Relaxed structures: Pm-3m KMgF3(100) on I4/mmm La2O2Te(102)

4 cells of KMgF3(100) on 1 of La2O2Te(102), with [010] along [010]; the film is strained by +4.1% and −2.3% in the plane and −0.3% along its normal. The learned potential PET-MAD placed the film on the substrate, for up to three pairs of terminations. DFT then relaxed up to 6 Å on each side of the interface, with the rest of the substrate held and the rest of the film rigid, and the same atoms of each slab alone.

The interface (60 F, 20 K, 22 La, 20 Mg, 22 O and 11 Te atoms), relaxed in r2SCAN+rVV10:
155
Lattice="4.113 0 0 0 15.4434 0 0 0 51.2" pbc="T T F"
La 2.054 13.472 6.665
O 4.111 14.414 7.048
Te 0 10.816 7.117
O 0.002 6.955 7.244
La 2.054 7.932 7.765
La 4.112 4.862 8.344
Te 2.05 2.111 8.846
O 2.056 5.897 8.903
O 2.056 13.667 8.881
La 4.112 14.738 9.423
La 2.055 11.543 10.003
O 0.001 4.895 10.644
Te 4.112 8.727 10.589
O 4.112 12.62 10.604
La 2.055 5.892 11.305
La 4.111 2.753 11.706
O 2.057 3.807 12.342
O 2.057 11.529 12.342
Te 2.057 15.39 12.342
La 0 12.54 12.979
La 2.057 9.422 13.446
O 0 2.712 14.082
Te 0 6.572 14.082
O 0 10.433 14.082
La 2.057 3.723 14.719
La 0 0.605 15.186
O 2.057 1.616 15.823
O 2.057 9.338 15.823
Te 2.057 13.199 15.823
La 0 10.35 16.46
La 2.057 7.231 16.927
O 0 0.521 17.564
Te 0 4.382 17.564
O 0 8.242 17.564
La 2.057 1.532 18.2
La 0 13.857 18.667
O 2.057 7.147 19.304
Te 2.057 11.008 19.304
O 2.057 14.869 19.304
La 0 8.21 19.956
La 2.058 5.083 20.409
Te 4.112 2.295 21.005
O 0.002 13.729 21.046
O 0.001 6.083 21.084
La 2.058 14.812 21.589
La 0.004 11.671 22.415
O 2.059 5.053 22.87
Te 2.056 8.808 22.888
O 2.06 12.763 22.856
La 0.002 6.1 23.421
La 2.059 3.008 23.951
Te 0.004 0.284 24.13
O 0.004 3.924 24.567
O 0.005 12.117 24.82
La 2.06 13.321 25.071
F 0.007 6.066 26.262
F 2.062 3.982 26.554
Mg 0.006 4.07 26.586
Mg 0.006 11.607 26.808
Mg 0.007 0.208 26.941
F 2.065 7.828 26.905
Mg 0.01 7.877 26.877
F 0.008 9.74 26.9
F 2.063 11.75 26.941
F 2.064 15.434 26.934
F 0.007 2.133 26.98
F 0.009 13.649 26.964
K 2.064 2.148 28.736
F 0.009 4.217 28.658
K 2.07 5.931 28.734
F 0.009 7.744 28.811
K 2.072 9.764 28.796
F 0.008 11.694 28.808
F 0.009 0.157 28.862
K 2.06 13.653 28.92
F 0.009 2.121 30.72
Mg 0.01 4.042 30.722
F 2.066 4.025 30.709
Mg 0.009 0.178 30.796
F 2.066 0.18 30.804
F 0.009 5.945 30.816
Mg 0.01 7.861 30.781
F 2.066 7.868 30.77
F 0.009 9.788 30.761
Mg 0.009 11.722 30.775
F 2.066 11.725 30.791
F 0.009 13.668 30.789
F 0.011 0.161 32.746
K 2.067 2.091 32.746
F 0.011 4.022 32.746
K 2.067 5.952 32.746
F 0.011 7.883 32.746
K 2.067 9.813 32.746
F 0.011 11.744 32.746
K 2.067 13.674 32.746
Mg 0.011 0.161 34.715
F 2.067 0.161 34.715
F 0.011 2.091 34.715
Mg 0.011 4.022 34.715
F 2.067 4.022 34.715
F 0.011 5.952 34.715
Mg 0.011 7.883 34.715
F 2.067 7.883 34.715
F 0.011 9.813 34.715
Mg 0.011 11.744 34.715
F 2.067 11.744 34.715
F 0.011 13.674 34.715
F 0.011 0.161 36.685
K 2.067 2.091 36.685
F 0.011 4.022 36.685
K 2.067 5.952 36.685
F 0.011 7.883 36.685
K 2.067 9.813 36.685
F 0.011 11.744 36.685
K 2.067 13.674 36.685
Mg 0.011 0.161 38.655
F 2.067 0.161 38.655
F 0.011 2.091 38.655
Mg 0.011 4.022 38.655
F 2.067 4.022 38.655
F 0.011 5.952 38.655
Mg 0.011 7.883 38.655
F 2.067 7.883 38.655
F 0.011 9.813 38.655
Mg 0.011 11.744 38.655
F 2.067 11.744 38.655
F 0.011 13.674 38.655
F 0.009 0.161 40.632
K 2.065 2.088 40.618
F 0.009 4.022 40.632
K 2.065 5.949 40.618
F 0.009 7.883 40.632
K 2.065 9.81 40.618
F 0.009 11.744 40.632
K 2.065 13.671 40.618
Mg 0.008 0.161 42.618
F 2.065 0.161 42.602
F 0.009 2.092 42.599
Mg 0.008 4.022 42.618
F 2.065 4.022 42.602
F 0.009 5.953 42.599
Mg 0.008 7.883 42.618
F 2.065 7.883 42.602
F 0.009 9.813 42.599
Mg 0.008 11.744 42.618
F 2.065 11.744 42.602
F 0.009 13.674 42.599
K 2.067 2.091 44.501
K 2.067 5.952 44.501
K 2.067 9.813 44.501
K 2.067 13.674 44.501
F 0.007 0.162 44.587
F 0.007 4.023 44.587
F 0.007 7.884 44.587
F 0.007 11.745 44.587

The strained slab of Pm-3m KMgF3(100) alone (60 F, 20 K and 20 Mg atoms), relaxed in r2SCAN+rVV10:
100
Lattice="4.113 0 0 0 15.4434 0 0 0 32" pbc="T T F"
F 0.008 2.118 7.049
F 0.01 5.981 7.044
F 0.008 13.703 7.046
F 0.01 9.841 7.053
Mg 0.015 0.189 7.239
F 2.067 0.189 7.199
F 2.068 4.049 7.196
Mg 0.012 4.05 7.239
Mg 0.015 7.91 7.24
F 2.07 7.91 7.199
Mg 0.01 11.773 7.24
F 2.069 11.772 7.195
K 2.069 2.116 9.116
K 2.067 5.977 9.119
K 2.071 9.84 9.115
K 2.07 13.701 9.115
F 0.012 0.186 9.171
F 0.013 4.05 9.17
F 0.014 7.907 9.17
F 0.013 11.771 9.17
Mg 0.014 0.186 11.145
F 2.07 0.186 11.138
F 0.012 2.117 11.134
Mg 0.014 4.048 11.145
F 2.071 4.046 11.137
F 0.012 5.977 11.136
Mg 0.015 7.908 11.145
F 2.071 7.907 11.139
F 0.012 9.839 11.135
Mg 0.015 11.77 11.145
F 2.07 11.769 11.137
F 0.011 13.699 11.134
F 0.016 0.186 13.115
K 2.072 2.116 13.115
F 0.016 4.046 13.115
K 2.072 5.977 13.115
F 0.016 7.907 13.115
K 2.072 9.838 13.115
F 0.016 11.768 13.115
K 2.072 13.699 13.115
Mg 0.016 0.186 15.085
F 2.072 0.186 15.085
F 0.016 2.116 15.085
Mg 0.016 4.046 15.085
F 2.072 4.046 15.085
F 0.016 5.977 15.085
Mg 0.016 7.907 15.085
F 2.072 7.907 15.085
F 0.016 9.838 15.085
Mg 0.016 11.768 15.085
F 2.072 11.768 15.085
F 0.016 13.699 15.085
F 0.016 0.186 17.054
K 2.072 2.116 17.054
F 0.016 4.046 17.054
K 2.072 5.977 17.054
F 0.016 7.907 17.054
K 2.072 9.838 17.054
F 0.016 11.768 17.054
K 2.072 13.699 17.054
Mg 0.016 0.186 19.024
F 2.072 0.186 19.024
F 0.016 2.116 19.024
Mg 0.016 4.046 19.024
F 2.072 4.046 19.024
F 0.016 5.977 19.024
Mg 0.016 7.907 19.024
F 2.072 7.907 19.024
F 0.016 9.838 19.024
Mg 0.016 11.768 19.024
F 2.072 11.768 19.024
F 0.016 13.699 19.024
F 0.014 0.186 21.001
K 2.07 2.113 20.988
F 0.014 4.047 21.001
K 2.07 5.974 20.988
F 0.014 7.908 21.001
K 2.07 9.835 20.988
F 0.014 11.768 21.001
K 2.07 13.695 20.988
Mg 0.014 0.186 22.987
F 2.071 0.186 22.971
F 0.014 2.116 22.968
Mg 0.014 4.047 22.987
F 2.071 4.047 22.971
F 0.014 5.977 22.968
Mg 0.014 7.908 22.987
F 2.071 7.907 22.971
F 0.014 9.838 22.968
Mg 0.014 11.768 22.987
F 2.071 11.768 22.971
F 0.014 13.699 22.968
K 2.073 2.116 24.87
K 2.073 5.977 24.87
K 2.073 9.838 24.87
K 2.073 13.698 24.87
F 0.013 0.187 24.956
F 0.013 4.048 24.956
F 0.013 7.908 24.956
F 0.013 11.769 24.956

The interface (60 F, 20 K, 22 La, 20 Mg, 22 O and 11 Te atoms), relaxed in r2SCAN+rVV10:
155
Lattice="4.113 0 0 0 15.4434 0 0 0 51.84" pbc="T T F"
La 2.054 13.472 6.784
Te 0 10.816 7.235
O 4.111 14.414 7.166
O 0.002 6.955 7.362
La 2.054 7.932 7.883
La 4.112 4.862 8.462
Te 2.05 2.111 8.964
O 2.056 5.897 9.021
O 2.056 13.667 8.999
La 4.112 14.738 9.541
La 2.055 11.543 10.121
Te 4.112 8.727 10.707
O 4.112 12.62 10.722
O 0.001 4.895 10.762
La 2.055 5.892 11.423
La 4.111 2.753 11.824
O 2.057 3.807 12.46
O 2.057 11.529 12.46
Te 2.057 15.39 12.46
La 0 12.54 13.097
La 2.057 9.422 13.564
O 0 2.712 14.201
Te 0 6.572 14.201
O 0 10.433 14.201
La 2.057 3.723 14.837
La 0 0.605 15.304
O 2.057 1.616 15.941
O 2.057 9.338 15.941
Te 2.057 13.199 15.941
La 0 10.35 16.578
La 2.057 7.231 17.045
O 0 0.521 17.682
Te 0 4.382 17.682
O 0 8.242 17.682
La 2.057 1.532 18.318
La 0 13.857 18.785
O 2.057 7.147 19.422
Te 2.057 11.008 19.422
O 2.057 14.869 19.422
La 4.112 8.192 20.055
La 2.056 5.027 20.505
O 0.001 13.752 21.14
Te 0 2.285 21.174
O 0 6.059 21.15
La 2.056 14.842 21.754
La 0.001 11.669 22.365
O 2.057 5.03 22.948
O 2.057 12.709 22.87
Te 2.056 8.808 23.052
La 4.112 6.092 23.439
La 2.057 3.057 24.231
Te 0 0.128 24.387
O 0.001 4.079 24.724
O 0.002 11.973 24.78
La 2.057 12.915 25.139
K 4.112 9.077 26.732
F 2.059 3.047 27.045
F 2.063 6.936 27.038
K 0.004 5.062 27.205
F 2.06 11.173 27.195
F 2.059 14.403 27.314
K 0.004 1.188 27.385
K 0.003 12.772 27.657
Mg 2.061 7.006 29.008
F 2.061 8.929 28.986
F 2.06 1.186 29.133
F 0.004 3.134 29.133
Mg 2.06 3.133 29.089
F 2.061 5.053 29.095
F 0.005 6.995 29.087
F 0.004 10.805 29.199
Mg 2.06 10.816 29.173
F 0.004 14.728 29.29
Mg 2.06 14.699 29.251
F 2.06 12.756 29.398
F 2.06 3.123 31.104
K 0.005 5.09 31.094
F 2.061 6.999 31.082
K 0.005 8.861 31.096
F 2.061 10.765 31.146
K 0.005 1.234 31.173
K 0.005 12.742 31.224
F 2.061 14.758 31.179
F 2.061 1.19 33.11
F 0.005 3.121 33.11
Mg 2.061 3.121 33.11
F 2.061 5.051 33.11
F 0.005 6.981 33.11
Mg 2.061 6.981 33.11
F 2.061 8.912 33.11
F 0.005 10.842 33.11
Mg 2.061 10.842 33.11
F 2.061 12.773 33.11
F 0.005 14.703 33.11
Mg 2.061 14.703 33.11
K 0.005 1.19 35.08
F 2.061 3.121 35.08
K 0.005 5.051 35.08
F 2.061 6.981 35.08
K 0.005 8.912 35.08
F 2.061 10.842 35.08
K 0.005 12.773 35.08
F 2.061 14.703 35.08
F 2.061 1.19 37.049
F 0.005 3.121 37.049
Mg 2.061 3.121 37.049
F 2.061 5.051 37.049
F 0.005 6.981 37.049
Mg 2.061 6.981 37.049
F 2.061 8.912 37.049
F 0.005 10.842 37.049
Mg 2.061 10.842 37.049
F 2.061 12.773 37.049
F 0.005 14.703 37.049
Mg 2.061 14.703 37.049
K 0.005 1.19 39.019
F 2.061 3.121 39.019
K 0.005 5.051 39.019
F 2.061 6.981 39.019
K 0.005 8.912 39.019
F 2.061 10.842 39.019
K 0.005 12.773 39.019
F 2.061 14.703 39.019
F 2.06 1.192 40.999
F 0.004 3.12 40.995
Mg 2.061 3.122 40.989
F 2.06 5.053 40.999
F 0.004 6.981 40.995
Mg 2.061 6.983 40.989
F 2.06 8.914 40.999
F 0.004 10.842 40.995
Mg 2.061 10.844 40.989
F 2.06 12.774 40.999
F 0.004 14.703 40.995
Mg 2.061 14.705 40.989
K 0.001 1.189 43.008
F 2.061 3.121 42.963
K 0.001 5.05 43.008
F 2.061 6.982 42.963
K 0.001 8.91 43.008
F 2.061 10.842 42.963
K 0.001 12.771 43.008
F 2.061 14.703 42.963
F 0.004 3.122 44.926
Mg 2.06 3.12 44.894
F 0.004 6.983 44.926
Mg 2.06 6.981 44.894
F 0.004 10.844 44.926
Mg 2.06 10.842 44.894
F 0.004 14.704 44.926
Mg 2.06 14.703 44.894
F 2.055 1.19 45.092
F 2.055 5.051 45.092
F 2.055 8.911 45.092
F 2.055 12.772 45.092

The strained slab of Pm-3m KMgF3(100) alone (60 F, 20 K and 20 Mg atoms), relaxed in r2SCAN+rVV10:
100
Lattice="4.113 0 0 0 15.4434 0 0 0 32" pbc="T T F"
F 2.061 3.125 7.044
F 2.061 6.986 7.044
F 2.061 10.847 7.044
F 2.061 14.707 7.044
K 0.005 1.194 7.128
K 0.005 5.054 7.128
K 0.005 8.915 7.128
K 0.005 12.776 7.128
F 2.061 1.194 9.037
F 0.005 3.124 9.029
Mg 2.062 3.125 9.007
F 2.061 5.055 9.037
F 0.005 6.985 9.029
Mg 2.062 6.986 9.007
F 2.061 8.916 9.037
F 0.005 10.846 9.029
Mg 2.062 10.846 9.007
F 2.061 12.777 9.037
F 0.005 14.707 9.029
Mg 2.062 14.707 9.007
K 0.006 1.194 11.01
F 2.062 3.125 10.998
K 0.006 5.054 11.01
F 2.062 6.986 10.998
K 0.006 8.915 11.01
F 2.062 10.846 10.998
K 0.006 12.776 11.01
F 2.062 14.707 10.998
F 2.062 1.194 12.976
F 0.006 3.124 12.976
Mg 2.062 3.124 12.976
F 2.062 5.055 12.976
F 0.006 6.985 12.976
Mg 2.062 6.985 12.976
F 2.062 8.916 12.976
F 0.006 10.846 12.976
Mg 2.062 10.846 12.976
F 2.062 12.777 12.976
F 0.006 14.707 12.976
Mg 2.062 14.707 12.976
K 0.006 1.194 14.945
F 2.062 3.124 14.945
K 0.006 5.055 14.945
F 2.062 6.985 14.945
K 0.006 8.916 14.945
F 2.062 10.846 14.945
K 0.006 12.777 14.945
F 2.062 14.707 14.945
F 2.062 1.194 16.915
F 0.006 3.124 16.915
Mg 2.062 3.124 16.915
F 2.062 5.055 16.915
F 0.006 6.985 16.915
Mg 2.062 6.985 16.915
F 2.062 8.916 16.915
F 0.006 10.846 16.915
Mg 2.062 10.846 16.915
F 2.062 12.777 16.915
F 0.006 14.707 16.915
Mg 2.062 14.707 16.915
K 0.006 1.194 18.884
F 2.062 3.124 18.884
K 0.006 5.055 18.884
F 2.062 6.985 18.884
K 0.006 8.916 18.884
F 2.062 10.846 18.884
K 0.006 12.777 18.884
F 2.062 14.707 18.884
F 2.061 1.196 20.864
F 0.006 3.124 20.86
Mg 2.062 3.126 20.855
F 2.061 5.056 20.864
F 0.006 6.985 20.86
Mg 2.062 6.987 20.855
F 2.061 8.917 20.864
F 0.006 10.846 20.86
Mg 2.062 10.848 20.855
F 2.061 12.778 20.864
F 0.006 14.707 20.86
Mg 2.062 14.709 20.855
F 2.062 3.125 22.829
F 2.062 6.986 22.829
F 2.062 10.846 22.829
F 2.062 14.707 22.829
K 0.003 1.192 22.873
K 0.003 5.053 22.873
K 0.003 8.914 22.873
K 0.003 12.775 22.873
F 0.005 3.126 24.791
Mg 2.061 3.124 24.759
F 0.005 6.987 24.791
Mg 2.061 6.985 24.759
F 0.005 10.847 24.791
Mg 2.061 10.846 24.759
F 0.005 14.708 24.791
Mg 2.061 14.707 24.759
F 2.056 1.194 24.957
F 2.056 5.054 24.957
F 2.056 8.915 24.957
F 2.056 12.776 24.957
